Relaxed point defects in GaAs (F-43m)

Each is one defect in a periodic cell, named by the atoms that it adds and removes. Nearby atoms may have rearranged, and its site needn't be the most stable one. Unless it was free, the lattice is the bulk crystal's, which may come from another functional.

Ge in place of one As atom (As63Ga64Ge, charge -1), relaxed in r2SCAN:
128
Lattice="-11.333 0 11.333 0 11.333 11.333 -11.333 11.333 0" pbc="T T T"
Ga -5.659 2.834 2.835
Ga -8.5 5.675 2.835
Ga -11.335 8.517 2.835
Ga -14.153 11.331 2.836
As -4.244 4.255 4.253
As -7.08 7.092 4.254
As -9.907 9.92 4.252
As -12.752 12.76 4.254
Ga -8.498 2.835 5.674
Ga -11.337 5.667 5.674
Ga -5.668 5.667 5.663
Ga -14.167 8.499 5.669
Ga -8.513 8.504 5.662
Ga -16.999 11.329 5.672
Ga -11.336 11.331 5.655
Ga -14.165 14.158 5.664
As -7.079 4.256 7.089
As -9.914 7.084 7.083
As -4.25 7.084 7.083
As -12.748 9.917 7.085
As -7.079 9.914 7.073
As -15.582 12.751 7.082
As -9.917 12.75 7.081
As -12.753 15.587 7.076
Ga -11.33 2.829 8.521
Ga -14.165 5.664 8.505
Ga -8.512 5.664 8.501
Ga -17.001 8.5 8.505
Ga -11.336 8.494 8.499
Ga -5.67 8.502 8.5
Ga -19.834 11.335 8.519
Ga -14.171 11.33 8.499
Ga -8.498 11.331 8.492
Ga -16.999 14.158 8.498
Ga -11.335 14.168 8.493
Ga -14.164 16.998 8.5
As -9.901 4.25 9.92
As -12.745 7.079 9.923
As -7.079 7.074 9.912
As -15.584 9.918 9.922
As -9.915 9.914 9.914
As -4.242 9.912 9.911
As -7.081 12.748 9.914
As -18.409 12.764 9.914
As -12.752 12.751 9.915
As -15.589 15.589 9.912
As -9.917 15.586 9.915
As -12.755 18.424 9.913
Ga -14.15 2.831 11.337
Ga -16.996 5.669 11.332
Ga -11.33 5.65 11.337
Ga -19.835 8.516 11.336
Ga -14.168 8.495 11.332
Ga -8.497 8.492 11.33
Ga -17.013 11.334 11.335
Ga -11.336 11.33 11.331
Ga -5.66 11.33 11.33
Ga -14.173 14.169 11.331
Ga -8.497 14.168 11.331
Ga -17.002 16.997 11.345
Ga -11.336 17.007 11.331
Ga -14.164 19.837 11.345
Ga -22.627 11.364 11.37
Ga -19.863 14.128 11.363
As -7.081 9.914 12.749
As -9.917 12.75 12.75
As -15.585 12.754 12.75
As -18.42 15.58 12.734
As -15.583 18.417 12.748
As -12.749 21.254 12.738
As -12.75 4.251 12.764
As -15.583 7.084 12.752
As -9.912 7.081 12.751
As -18.413 9.916 12.76
As -12.752 9.914 12.753
As -4.248 12.746 12.752
Ge -21.251 12.758 12.752
As -12.752 15.586 12.75
As -7.082 15.585 12.752
As -9.92 18.42 12.751
Ga -19.869 11.363 14.129
Ga -22.638 14.132 14.138
Ga -14.165 5.665 14.155
Ga -17.001 8.502 14.155
Ga -11.334 8.491 14.168
Ga -14.175 11.332 14.168
Ga -8.498 11.33 14.169
Ga -17.018 14.166 14.167
Ga -11.336 14.168 14.169
Ga -19.832 16.981 14.167
Ga -14.171 17.002 14.172
Ga -16.997 19.829 14.171
As -12.754 7.076 15.586
As -15.591 9.913 15.588
As -9.919 9.914 15.586
As -18.423 12.737 15.579
As -12.753 12.748 15.586
As -7.081 12.751 15.586
As -21.263 15.582 15.583
As -15.586 15.577 15.582
As -9.915 15.586 15.586
As -18.42 18.412 15.582
As -12.746 18.418 15.582
As -15.582 21.252 15.583
Ga -14.165 8.501 16.997
Ga -17.005 11.347 16.994
Ga -11.336 11.331 17.008
Ga -19.833 14.167 16.984
Ga -14.169 14.169 17.006
Ga -22.655 16.997 16.997
Ga -17 16.997 17.002
Ga -19.83 19.831 17.004
As -12.756 9.913 18.424
As -15.583 12.745 18.416
As -9.915 12.749 18.42
As -18.42 15.579 18.416
As -12.745 15.577 18.425
As -21.251 18.416 18.415
As -15.583 18.415 18.421
As -18.42 21.252 18.423
Ga -14.162 11.348 19.837
Ga -16.994 14.168 19.83
Ga -19.83 17.004 19.831
Ga -22.656 19.834 19.834
As -21.262 21.248 21.248
As -12.746 12.734 21.258
As -15.58 15.578 21.257
As -18.42 18.419 21.256

Ge in place of one As atom (As63Ga64Ge, charge +1), relaxed in r2SCAN:
128
Lattice="-11.333 0 11.333 0 11.333 11.333 -11.333 11.333 0" pbc="T T T"
Ga -2.824 0.009 2.826
Ga -8.5 5.669 2.832
Ga -11.333 8.512 2.834
Ga -5.668 8.502 2.832
As -4.249 4.243 4.248
As -12.742 12.751 4.242
As -7.082 7.074 4.252
As -9.905 9.904 4.254
Ga -5.667 0.003 5.662
Ga -8.501 2.834 5.666
Ga -2.832 2.841 5.664
Ga -11.335 5.671 5.667
Ga -5.665 5.67 5.668
Ga -14.168 8.504 5.666
Ga -8.503 8.501 5.667
Ga -11.328 11.337 5.656
As -7.084 4.243 7.085
As -9.916 7.077 7.085
As -4.251 7.075 7.089
As -12.75 9.914 7.078
As -7.087 9.916 7.081
As -15.586 12.74 7.085
As -9.917 12.744 7.081
As -12.743 15.571 7.08
Ga -8.505 0.002 8.504
Ga -11.337 2.838 8.506
Ga -5.671 2.842 8.505
Ga -14.165 5.672 8.5
Ga -8.501 5.675 8.498
Ga -16.999 8.507 8.5
Ga -11.333 8.506 8.495
Ga -5.671 8.511 8.498
Ga 0 8.502 8.5
Ga -14.163 11.336 8.498
Ga -8.502 11.338 8.501
Ga -11.329 14.163 8.502
Ga -14.165 16.996 8.498
As -9.912 4.248 9.913
As -12.75 7.088 9.912
As -7.082 7.077 9.918
As -15.58 9.915 9.914
As -9.918 9.911 9.918
As -4.251 9.91 9.916
As -18.426 12.743 9.924
As -12.751 12.744 9.919
As -7.082 12.747 9.918
As -15.586 15.576 9.922
As -9.918 15.58 9.918
As -12.756 18.405 9.915
Ga -14.156 2.842 11.329
Ga -16.995 5.671 11.332
Ga -11.341 5.67 11.327
Ga -5.669 5.673 11.34
Ga -19.826 8.512 11.328
Ga -14.169 8.502 11.333
Ga -8.502 8.503 11.335
Ga -2.83 8.506 11.337
Ga -17.01 11.329 11.336
Ga -11.333 11.335 11.334
Ga -5.664 11.338 11.334
Ga -14.169 14.164 11.337
Ga -8.5 14.169 11.333
Ga -11.332 17.005 11.336
Ga -8.527 2.84 11.36
Ga -22.637 11.367 11.354
As -9.922 7.076 12.746
As -12.75 9.911 12.747
As -7.081 9.911 12.749
Ge -21.253 12.729 12.748
As -15.587 12.738 12.748
As -4.247 12.752 12.746
As -18.42 15.578 12.748
As -12.754 15.581 12.749
As -7.081 15.58 12.747
As -15.584 18.411 12.746
As -9.912 18.416 12.748
As -12.752 21.242 12.741
As -12.75 4.249 12.758
As -15.582 7.08 12.753
As -18.416 9.906 12.763
As -9.917 12.746 12.752
Ga -11.298 2.842 14.137
Ga -19.858 11.367 14.144
Ga -14.168 5.675 14.163
Ga -8.498 5.674 14.169
Ga -11.333 8.503 14.164
Ga -5.661 8.504 14.165
Ga -14.168 11.333 14.165
Ga -8.499 11.334 14.164
Ga -17.008 14.165 14.167
Ga -11.335 14.171 14.166
Ga -5.667 14.168 14.163
Ga -14.171 17.004 14.168
As -12.75 7.077 15.584
As -15.587 9.912 15.584
As -9.918 9.913 15.582
As -18.415 12.735 15.585
As -12.751 12.745 15.582
As -7.084 12.745 15.582
As -21.254 15.584 15.585
As -15.587 15.578 15.582
As -9.917 15.579 15.584
As -18.412 18.418 15.583
As -12.753 18.412 15.584
As -15.579 21.249 15.581
Ga -11.326 5.676 17.001
Ga -14.169 8.506 16.998
Ga -8.5 8.503 16.998
Ga -17 11.349 17
Ga -11.335 11.335 17
Ga -19.831 14.168 16.991
Ga -14.168 14.171 16.998
Ga -16.997 17.007 16.999
As -12.754 9.909 18.416
As -15.581 12.745 18.417
As -9.919 12.746 18.417
As -18.413 15.58 18.411
As -12.75 15.58 18.416
As -21.25 18.415 18.417
As -15.582 18.415 18.42
As -18.416 21.247 18.415
Ga -14.166 11.345 19.833
Ga -16.999 14.17 19.83
Ga -19.832 16.999 19.828
As -12.753 12.736 21.245
As -15.583 15.58 21.246
As -18.413 18.407 21.243
As -21.259 21.237 21.243

Ge in place of one As atom (As63Ga64Ge, atomic moments summing to 0.7 μB), relaxed in r2SCAN:
128
Lattice="-11.333 0 11.333 0 11.333 11.333 -11.333 11.333 0" pbc="T T T"
Ga -5.661 2.834 2.829
Ga -8.501 5.675 2.832
Ga -11.337 8.52 2.832
Ga -14.151 11.332 2.828
As -12.745 12.757 4.245
As -4.247 4.249 4.251
As -7.082 7.086 4.253
As -9.904 9.912 4.252
Ga -8.503 2.834 5.667
Ga -2.83 2.834 5.666
Ga -11.336 5.669 5.668
Ga -5.669 5.669 5.666
Ga -14.165 8.502 5.664
Ga -8.506 8.504 5.667
Ga -11.33 11.333 5.654
As -7.085 4.249 7.087
As -9.917 7.083 7.081
As -4.25 7.082 7.083
As -12.748 9.917 7.082
As -7.078 9.911 7.079
As -15.584 12.744 7.083
As -9.914 12.749 7.079
As -12.753 15.585 7.084
Ga -8.507 0 8.507
Ga -11.339 2.832 8.511
Ga -5.67 2.832 8.503
Ga -8.508 5.674 8.497
Ga -2.835 5.671 8.505
Ga -11.335 8.498 8.499
Ga -5.666 8.505 8.503
Ga -14.167 11.331 8.502
Ga -8.498 11.333 8.493
Ga -11.33 14.167 8.495
As -9.906 4.249 9.912
As -12.75 7.079 9.918
As -7.082 7.078 9.913
As -15.589 9.915 9.92
As -9.915 9.915 9.914
As -4.244 9.915 9.913
As -12.749 12.75 9.916
As -7.081 12.749 9.913
As -18.426 12.753 9.922
As -15.587 15.58 9.918
As -9.916 15.584 9.915
As -12.751 18.419 9.915
Ga -14.152 2.83 11.33
Ga -16.998 5.669 11.33
Ga -11.332 5.658 11.332
Ga -5.664 5.674 11.339
Ga -19.838 8.515 11.333
Ga -14.168 8.499 11.333
Ga -8.5 8.497 11.332
Ga -2.837 8.5 11.339
Ga -17.01 11.337 11.339
Ga -11.334 11.331 11.332
Ga -5.662 11.334 11.329
Ga -14.169 14.166 11.335
Ga -8.498 14.168 11.33
Ga -11.333 17.005 11.332
Ga -22.631 11.366 11.359
Ga -19.867 14.153 11.36
As -15.585 7.083 12.748
As -7.082 9.915 12.748
As -9.917 12.75 12.748
As -4.245 12.745 12.748
As -18.412 15.584 12.733
As -12.754 21.244 12.729
As -12.757 4.254 12.758
As -9.912 7.075 12.751
As -18.413 9.909 12.758
As -12.751 9.915 12.753
Ge -21.254 12.742 12.756
As -15.589 12.755 12.755
As -12.75 15.583 12.75
As -7.083 15.585 12.75
As -15.583 18.415 12.754
As -9.922 18.421 12.752
Ga -19.861 11.36 14.132
Ga -22.637 14.161 14.135
Ga -14.17 5.674 14.16
Ga -17 8.502 14.161
Ga -11.333 8.494 14.165
Ga -5.667 8.5 14.168
Ga -14.174 11.333 14.168
Ga -8.501 11.332 14.166
Ga -17.02 14.168 14.171
Ga -11.335 14.167 14.168
Ga -19.829 16.986 14.168
Ga -14.169 17.001 14.17
As -12.753 7.078 15.587
As -15.59 9.913 15.588
As -9.919 9.913 15.583
As -18.418 12.73 15.583
As -12.753 12.748 15.584
As -7.083 12.751 15.581
As -21.262 15.587 15.589
As -15.585 15.577 15.58
As -9.917 15.585 15.582
As -18.419 18.414 15.582
As -12.747 18.416 15.579
As -15.581 21.251 15.58
Ga -14.166 8.506 16.999
Ga -8.5 8.499 17
Ga -17.002 11.345 16.999
Ga -11.337 11.332 17.002
Ga -5.669 11.332 16.998
Ga -19.829 14.167 16.984
Ga -14.17 14.168 17.001
Ga -22.661 17.005 17.004
Ga -17.002 16.996 16.997
As -12.754 9.914 18.422
As -15.584 12.747 18.414
As -9.921 12.75 18.418
As -18.419 15.578 18.416
As -12.748 15.578 18.417
As -21.248 18.415 18.416
As -15.583 18.413 18.412
As -18.419 21.249 18.418
Ga -14.168 11.347 19.83
Ga -16.996 14.169 19.829
Ga -19.829 17.003 19.831
Ga -14.167 16.998 19.832
Ga -22.661 19.832 19.829
Ga -17 19.831 19.831
As -12.749 12.729 21.249
As -21.266 21.244 21.244
As -15.58 15.578 21.252
As -18.419 18.419 21.253
